Relaxed point defects in La4O4ICl3 (P4mm)

Each is one defect in a periodic cell, named by the atoms that it adds and removes. Nearby atoms may have rearranged, and its site needn't be the most stable one. Unless it was free, the lattice is the bulk crystal's, which may come from another functional.

One interstitial I atom (Cl24I9La32O32, charge -1), relaxed in r2SCAN+rVV10:
97
Lattice="8.2178 8.2178 0 -8.2178 8.2178 0 0 0 14.9134" pbc="T T T"
O 0.04 6.262 1.123
O 4.07 6.262 1.125
O -0.005 2.131 1.213
O -2.054 4.206 1.214
O 2.055 4.165 1.232
O -4.1 6.269 1.179
O -6.163 8.288 1.207
O -2.056 8.323 1.215
O 6.167 8.323 1.216
O 2.055 8.354 1.222
O -4.103 10.348 1.213
O -0.001 10.395 1.206
O 4.112 10.396 1.207
O -2.054 12.423 1.214
O 2.055 12.465 1.217
O -0.007 14.486 1.18
La -2.036 6.263 2.339
La 2.055 6.26 2.343
La 6.148 6.263 2.339
La 2.055 2.126 2.376
La -2.055 2.157 2.387
La -6.163 6.267 2.374
La -2.052 10.374 2.386
La 2.055 10.401 2.371
Cl -0.001 0.088 3.711
Cl -4.105 4.221 3.708
Cl 0.001 4.22 3.697
Cl 4.11 4.22 3.698
Cl -4.107 8.305 3.71
Cl 0.003 8.308 3.695
Cl 4.108 8.307 3.696
Cl -0.002 12.438 3.708
Cl -2.055 6.264 5.448
Cl 6.165 6.264 5.448
Cl -2.054 2.155 5.456
Cl 2.055 2.157 5.455
Cl -6.162 6.262 5.468
Cl 2.056 6.266 5.452
Cl -2.052 10.373 5.456
Cl 2.055 10.373 5.454
La 0.016 0.095 6.726
La -4.122 4.218 6.727
La 0.007 4.221 6.723
La 4.103 4.221 6.724
La -4.122 8.313 6.725
La 0.006 8.312 6.726
La 4.105 8.313 6.727
La 0.015 12.435 6.728
O 0.02 2.158 7.912
O -2.062 4.222 7.897
O 0.01 6.266 7.942
O 4.1 6.266 7.943
O -2.068 8.311 7.894
O 6.179 8.311 7.894
O -4.127 10.374 7.912
O 0.018 10.377 7.915
O 4.093 10.377 7.915
O -2.045 12.44 7.897
O 2.055 4.225 7.953
O -4.13 6.266 7.956
O -6.162 8.314 7.97
O 2.055 8.311 7.955
O 2.056 12.434 7.972
O 0.023 14.483 7.956
La -2.048 2.159 9.07
La 2.056 2.162 9.124
La -2.065 6.266 9.102
La 2.055 6.266 9.148
La 6.176 6.266 9.102
La -2.057 10.376 9.07
La 2.056 10.371 9.127
La -6.162 6.266 9.171
I -0.103 4.169 10.884
I -0.128 8.361 10.858
I 4.235 8.357 10.858
I -4.01 12.389 10.886
I -0.035 0.148 10.964
I -4.058 4.171 10.955
I -4.067 8.368 10.96
I -0.049 12.387 10.958
Cl 2.054 7.786 13.113
Cl 2.057 4.939 13.185
I -6.166 6.281 13.185
Cl 2.056 10.813 13.541
Cl -2.052 2.154 13.565
Cl -2.045 6.265 13.552
Cl 6.152 6.265 13.552
Cl -6.164 10.044 13.565
Cl -2.054 10.371 13.565
La -0.018 0.105 14.884
La -4.09 4.215 14.883
La 0.007 4.152 14.885
La 4.104 4.152 14.885
La -4.09 8.323 14.883
La 0.005 8.365 14.888
La 4.106 8.365 14.89
La -0.017 12.433 14.884

One interstitial La atom (Cl24I8La33O32, charge +3), loosely relaxed in r2SCAN+rVV10:
97
Lattice="8.2178 8.2178 0 -8.2178 8.2178 0 0 0 14.9134" pbc="T T T"
La -0.052 4.206 0.065
La 4.16 4.207 0.064
La -4.029 8.237 0.12
La 8.139 8.238 0.119
O 2.054 12.379 1.013
O -4.114 6.157 1.138
O 2.054 8.246 1.112
O -0.005 10.298 1.101
O 4.114 10.297 1.103
O 0.006 14.375 1.137
O -2.086 4.138 1.194
O -0.019 6.214 1.198
O 4.128 6.214 1.198
O -6.163 8.23 1.247
O -2.009 8.23 1.217
O 6.119 8.23 1.217
O -2.023 12.357 1.192
O -0.036 2.093 1.275
O 2.055 4.179 1.277
O -4.073 10.311 1.274
La 2.054 10.304 2.267
La 2.055 14.361 2.345
La 2.055 2.092 2.429
La -2.058 6.183 2.396
La 2.054 6.233 2.379
La 6.168 6.182 2.395
La -2.004 10.298 2.393
La 6.114 10.295 2.395
Cl -0.027 4.132 3.679
Cl -4.092 8.194 3.678
Cl 0.02 8.243 3.681
Cl 4.089 8.241 3.681
Cl 0.036 12.326 3.657
Cl 4.073 12.326 3.657
Cl -4.081 12.351 3.679
Cl -0.016 16.411 3.678
Cl 2.055 6.173 5.441
Cl -2.011 10.256 5.449
Cl 2.055 10.262 5.443
Cl 6.122 10.255 5.45
Cl -2.054 6.138 5.458
Cl -6.162 10.237 5.479
Cl 2.055 14.337 5.453
Cl -2.052 14.356 5.458
La -0.046 4.112 6.617
La -4.06 12.331 6.617
La -4.058 8.135 6.658
La 0.032 8.201 6.698
La 4.08 8.201 6.699
La 0.026 12.279 6.693
La 4.086 12.28 6.692
La -0.046 16.351 6.659
O -0.048 2.021 7.835
O 2.056 4.115 7.813
O -4.058 10.239 7.835
O -2.053 4.067 7.919
O -4.095 6.117 7.938
O 0.017 6.111 7.926
O 4.094 6.112 7.926
O -6.161 8.143 7.881
O -2.027 8.17 7.92
O 6.139 8.17 7.92
O -2.053 12.286 7.92
O -0.01 14.334 7.939
O 2.056 8.189 7.964
O 0.027 10.244 7.953
O 4.084 10.245 7.953
O 2.056 12.286 7.959
La 2.056 2.063 8.704
La -2.013 6.093 9.055
La 2.056 6.144 9.086
La -2.007 10.236 9.061
La 6.119 10.235 9.059
La -2.092 14.312 9.056
La 2.056 14.307 9.068
La 2.056 10.234 9.174
I -3.824 8.078 10.896
I 7.938 8.084 10.9
I 0.014 8.13 11.031
I 4.094 8.13 11.031
I 0.1 3.899 11.061
I -4.079 4.106 11.059
I -4.203 12.117 11.06
I -0.027 12.326 11.064
La -6.159 9.633 11.841
Cl -6.161 7.034 13.201
Cl -1.911 2.034 13.528
Cl 2.054 6.083 13.547
Cl -2.034 6.162 13.53
Cl 6.143 6.162 13.53
Cl -2.201 10.251 13.526
Cl 2.055 10.269 13.474
Cl 2.054 2.235 14.198
La -4.063 4.099 14.816
La 0.006 8.229 14.816
La 4.103 8.229 14.817
La -0.045 12.318 14.813

O in place of one Cl atom (Cl23I8La32O33, charge -1), loosely relaxed in r2SCAN+rVV10:
96
Lattice="8.2178 8.2178 0 -8.2178 8.2178 0 0 0 14.9134" pbc="T T T"
O 0.024 2.054 1.125
O -2.037 4.102 1.134
O 2.069 4.101 1.111
O 0.012 6.149 1.13
O -4.097 6.157 1.102
O 4.121 6.167 1.103
O -6.149 8.225 1.112
O -2.041 8.211 1.097
O 2.063 8.215 1.108
O 6.182 8.222 1.134
O -4.096 10.271 1.093
O 0.011 10.272 1.099
O 4.12 10.271 1.117
O -2.041 12.331 1.098
O 2.063 12.327 1.107
O 0.012 14.394 1.128
La -2.036 2.053 2.312
La -6.149 6.165 2.298
La -2.047 6.165 2.299
La 2.07 6.159 2.3
La -6.122 10.272 2.332
La -2.041 10.271 2.28
La 2.061 10.271 2.297
La -2.046 14.377 2.3
Cl -4.095 8.21 3.599
Cl 0.004 8.214 3.638
Cl 4.098 8.209 3.648
Cl -4.095 12.333 3.602
Cl 0.006 12.33 3.638
Cl 4.097 12.335 3.648
Cl 0.101 0.104 3.715
Cl 0.099 4.005 3.714
Cl -2.047 6.146 5.431
Cl 2.034 6.15 5.45
Cl 6.171 6.182 5.431
Cl -2.014 10.273 5.427
Cl 2.039 10.272 5.445
Cl 6.128 10.273 5.45
Cl 2.035 14.398 5.449
O -5.428 10.27 5.868
La -4.278 8.45 6.64
La -4.276 12.096 6.646
La -4.143 4.141 6.751
La -0.016 4.109 6.768
La -0.048 8.228 6.756
La 4.081 8.185 6.75
La 8.201 8.221 6.769
La -0.049 12.322 6.755
O -0.034 2.056 7.959
O -2.079 4.112 7.965
O 1.979 4.102 8.035
O -4.16 6.148 7.983
O -0.029 6.168 7.967
O 4.059 6.179 7.982
O -6.239 8.226 8.031
O 2.028 8.224 7.976
O 6.14 8.216 7.969
O -2.065 8.255 7.969
O -0.004 10.276 7.987
O 4.084 10.273 7.977
O -2.068 12.293 7.965
O 2.025 12.326 7.977
O -0.031 14.378 7.968
O -4.101 10.274 8.218
La 6.098 6.115 9.103
La -2.12 6.211 9.102
La 6.128 10.274 9.144
La 2.012 2.054 9.202
La 2.039 6.162 9.151
La -2.059 10.275 9.214
La 2.035 10.276 9.154
La 2.038 14.386 9.153
I -0.044 4.122 11.052
I 4.076 4.131 11.103
I -4.137 8.194 11.1
I 0 8.201 11.067
I 4.099 8.215 11.063
I 8.166 8.21 11.061
I -0.012 12.345 11.064
I 4.099 12.324 11.069
Cl -2.053 2.053 13.517
Cl 2.043 2.055 13.489
Cl -2.043 6.145 13.519
Cl 2.049 6.166 13.512
Cl 6.175 6.183 13.517
Cl -2.042 10.273 13.494
Cl 2.067 10.271 13.506
Cl 2.049 14.379 13.513
La -4.096 4.103 14.797
La 0.015 4.098 14.799
La -8.201 8.228 14.8
La -4.102 8.215 14.785
La 0.014 8.209 14.791
La 4.122 8.221 14.799
La -4.102 12.327 14.784
La 0.013 12.333 14.79

O in place of one I atom (Cl24I7La32O33, charge -1), loosely relaxed in r2SCAN+rVV10:
96
Lattice="8.2178 8.2178 0 -8.2178 8.2178 0 0 0 14.9134" pbc="T T T"
O 0 2.059 1.149
O -2.058 4.105 1.103
O 2.057 4.104 1.104
O -4.111 6.16 1.105
O 0 6.161 1.113
O 4.111 6.159 1.105
O -6.158 8.218 1.146
O -2.057 8.215 1.113
O 2.057 8.215 1.114
O 6.158 8.218 1.146
O -4.116 10.275 1.103
O 0 10.272 1.113
O 4.116 10.276 1.102
O -2.06 12.329 1.103
O 2.059 12.33 1.104
O 0.001 14.375 1.145
La -2.062 2.064 2.324
La 2.061 2.064 2.325
La -6.151 6.156 2.32
La -2.055 6.161 2.299
La 2.054 6.162 2.299
La 6.153 6.155 2.318
La -2.059 10.271 2.297
La 2.059 10.272 2.297
Cl 0.001 12.317 3.645
Cl 0 -0.001 3.67
Cl -4.101 4.1 3.658
Cl -0.001 4.132 3.662
Cl 4.101 4.101 3.659
Cl -4.086 8.236 3.655
Cl 0 8.219 3.665
Cl 4.088 8.235 3.655
Cl -6.097 6.162 5.416
Cl 6.099 6.162 5.416
Cl -2.057 2.094 5.466
Cl 2.057 2.094 5.465
Cl -2.047 6.166 5.479
Cl 2.047 6.166 5.478
Cl -2.056 10.267 5.472
Cl 2.059 10.268 5.472
La 0.001 12.306 6.734
La 0.002 0.014 6.759
La 0 4.128 6.798
La -4.157 4.159 6.844
La 4.159 4.16 6.844
La -4.108 8.214 6.791
La 0.002 8.215 6.814
La 4.108 8.212 6.792
O 0.002 14.328 7.73
O -6.146 8.267 7.932
O 6.148 8.268 7.932
O 0 2.082 8.01
O -2.057 4.11 8.04
O 2.058 4.109 8.041
O -4.105 6.196 8.024
O 0.001 6.162 8.034
O 4.104 6.196 8.021
O -2.051 8.224 8.028
O 2.053 8.225 8.029
O -4.111 10.289 8.038
O 0.001 10.253 8.023
O 4.113 10.29 8.038
O -2.02 12.329 8.036
O 2.023 12.331 8.038
La -2.091 6.174 9.202
La 2.095 6.174 9.201
La -6.177 10.25 9.176
La 6.18 10.25 9.178
La -2.051 10.304 9.195
La 2.053 10.304 9.196
La -1.818 14.534 9.307
La 1.822 14.533 9.301
O -0.004 15.722 9.975
I 0.004 4.038 11.083
I -4.118 4.135 11.101
I 4.128 4.138 11.097
I -4.171 8.243 11.099
I -0.002 8.186 11.1
I 4.172 8.243 11.096
I 0 12.264 11.117
Cl -1.987 1.988 13.488
Cl 1.988 1.989 13.487
Cl -2.057 6.163 13.504
Cl 2.058 6.161 13.505
Cl -2.066 10.258 13.52
Cl 2.067 10.257 13.521
Cl -1.992 14.437 13.479
Cl 1.991 14.44 13.479
La -4.111 4.11 14.786
La 0 4.097 14.802
La 4.108 4.108 14.786
La -4.121 8.218 14.799
La 0 8.216 14.796
La 4.12 8.216 14.799
La 0 12.336 14.802
La 0 16.433 14.851

Cl in place of one O atom (Cl25I8La32O31, charge +1), loosely relaxed in r2SCAN+rVV10:
96
Lattice="8.2178 8.2178 0 -8.2178 8.2178 0 0 0 14.9134" pbc="T T T"
O -0.006 2.066 1.101
O -2.055 4.109 1.104
O 2.052 4.147 1.148
O -4.107 6.148 1.112
O 0.001 6.168 1.113
O 4.107 6.169 1.112
Cl -6.165 8.215 1.074
O -2.034 8.215 1.059
O 2.056 8.215 1.113
O 6.144 8.217 1.057
O -4.108 10.285 1.112
O 0.003 10.262 1.113
O 4.107 10.264 1.111
O -2.054 12.324 1.105
O -0.002 14.361 1.111
O 2.055 12.286 1.152
La -2.044 2.056 2.291
La -2.067 6.159 2.294
La 2.055 6.206 2.32
La 2.055 10.224 2.319
La -2.065 10.273 2.293
La -2.041 14.376 2.291
La 2.056 2.312 2.448
La 2.054 14.125 2.45
Cl -0.018 4.145 3.679
Cl 4.127 4.146 3.683
Cl -8.194 8.219 3.674
Cl -4.134 8.218 3.676
Cl -0.016 8.216 3.663
Cl 4.125 8.216 3.662
Cl -0.017 12.284 3.681
Cl 4.125 12.285 3.681
Cl -2.047 2.057 5.471
Cl 2.06 2.094 5.497
Cl -2.064 6.157 5.472
Cl 2.056 6.166 5.474
Cl -2.065 10.277 5.474
Cl 2.054 10.265 5.474
Cl 2.056 14.342 5.496
Cl -2.044 14.378 5.472
La -0.001 0.003 6.768
La -0.002 4.113 6.783
La 4.12 4.125 6.801
La -4.101 8.218 6.774
La -0.002 8.216 6.771
La 4.11 8.218 6.773
La -0.002 12.318 6.788
La 4.112 12.317 6.79
O 0 2.054 8.004
O -2.053 4.106 8.007
O 2.055 4.113 8.011
O -4.108 6.162 8.004
O -0.001 6.164 8.002
O 4.114 6.173 8.012
O -6.161 8.218 7.996
O -2.055 8.216 8.002
O 2.054 8.215 7.998
O 6.169 8.222 7.995
O -4.108 10.273 8.007
O -0.002 10.266 8.004
O 4.109 10.266 8.006
O -2.048 12.329 8.017
O 2.054 12.319 8.013
O 0.005 14.384 7.998
La 2.053 2.057 9.18
La -2.052 6.161 9.184
La 2.054 6.167 9.187
La 6.174 6.174 9.181
La -2.052 10.269 9.187
La 2.052 10.262 9.188
La 6.162 10.271 9.185
La 2.055 14.377 9.18
I 0.003 4.108 11.069
I -8.215 8.219 11.067
I -4.114 8.218 11.06
I 0.003 8.214 11.077
I 4.105 8.214 11.075
I -4.107 12.325 11.072
I -0.001 12.324 11.069
I 4.11 12.323 11.073
Cl 2.056 2.072 13.472
Cl -2.014 6.146 13.463
Cl 6.122 6.143 13.465
Cl 2.056 6.159 13.498
Cl -2.013 10.287 13.465
Cl 2.056 10.274 13.5
Cl 6.117 10.292 13.46
Cl 2.058 14.361 13.473
La -3.842 8.215 14.613
La 7.951 8.226 14.608
La -4.113 4.114 14.792
La -0.002 4.108 14.789
La 0.049 8.216 14.779
La 4.063 8.216 14.776
La -4.11 12.321 14.795
La 0.004 12.328 14.792

I in place of one O atom (Cl24I9La32O31, charge +1), loosely relaxed in r2SCAN+rVV10:
96
Lattice="8.2178 8.2178 0 -8.2178 8.2178 0 0 0 14.9134" pbc="T T T"
I -6.166 8.192 0.614
O -0.075 2.074 1.094
O -4.035 6.135 1.118
O -1.933 8.22 1.09
O 6.045 8.222 1.086
O -4.044 10.297 1.111
O -2.057 12.325 1.146
O -0.056 14.335 1.144
O -2.05 4.108 1.151
O 2.054 4.122 1.208
O 0.032 6.165 1.155
O 4.079 6.163 1.152
O 2.056 8.217 1.194
O 0.032 10.272 1.158
O 4.082 10.27 1.158
O 2.059 12.308 1.219
La -2.06 2.077 2.329
La -2.05 6.143 2.328
La -2.05 10.295 2.326
La -2.054 14.359 2.323
La 2.056 6.179 2.391
La 2.056 10.251 2.394
La 2.058 2.283 2.475
La 2.049 14.136 2.504
Cl -8.15 8.223 3.641
Cl -4.181 8.217 3.641
Cl -0.013 4.124 3.707
Cl 4.125 4.128 3.707
Cl -0.005 8.217 3.699
Cl 4.117 8.216 3.698
Cl -0.02 12.293 3.717
Cl 4.13 12.301 3.716
Cl -2.032 2.043 5.474
Cl 2.056 2.078 5.506
Cl -2.075 6.171 5.472
Cl 2.055 6.155 5.492
Cl -2.08 10.259 5.473
Cl 2.057 10.275 5.494
Cl -2.033 14.39 5.47
Cl 2.054 14.355 5.513
La -0.002 4.111 6.791
La 4.111 4.112 6.789
La -8.215 8.217 6.781
La -4.112 8.218 6.781
La -0.005 8.217 6.769
La 4.114 8.215 6.769
La -0.003 12.32 6.782
La 4.112 12.32 6.791
O 0.006 2.05 8.006
O -2.054 4.107 7.988
O 2.055 4.11 8.005
O -4.114 6.165 8.006
O -0.004 6.169 7.992
O 4.114 6.168 7.993
O -6.163 8.217 8.019
O -2.063 8.217 8
O 2.055 8.216 7.993
O 6.172 8.215 7.999
O -4.115 10.269 8.008
O -0.005 10.265 7.99
O 4.113 10.263 7.992
O -2.054 12.325 7.986
O 2.053 12.322 8.002
O 0.005 14.381 8.004
La 2.054 2.067 9.191
La -2.053 6.161 9.177
La 2.055 6.168 9.178
La -2.054 10.273 9.176
La 2.053 10.265 9.178
La 6.162 10.27 9.174
La -2.054 14.378 9.175
La 2.054 14.364 9.188
I -0.016 4.131 11.027
I 4.129 4.13 11.028
I -0.023 12.305 11.026
I 4.13 12.303 11.02
I -0.001 -0.001 11.086
I -4.112 8.217 11.087
I 0.002 8.217 11.074
I 4.11 8.215 11.075
Cl 2.049 2.406 13.331
Cl 2.062 14.006 13.319
Cl -1.918 6.076 13.436
Cl 6.04 6.083 13.447
Cl -1.915 10.366 13.437
Cl 6.019 10.381 13.421
Cl 2.053 6.184 13.516
Cl 2.055 10.25 13.52
La -3.502 8.225 14.485
La 7.608 8.265 14.477
La -4.122 4.122 14.835
La 0.013 4.107 14.825
La 4.097 4.1 14.825
La 0.137 8.221 14.822
La 3.973 8.216 14.82
La 0.018 12.342 14.835
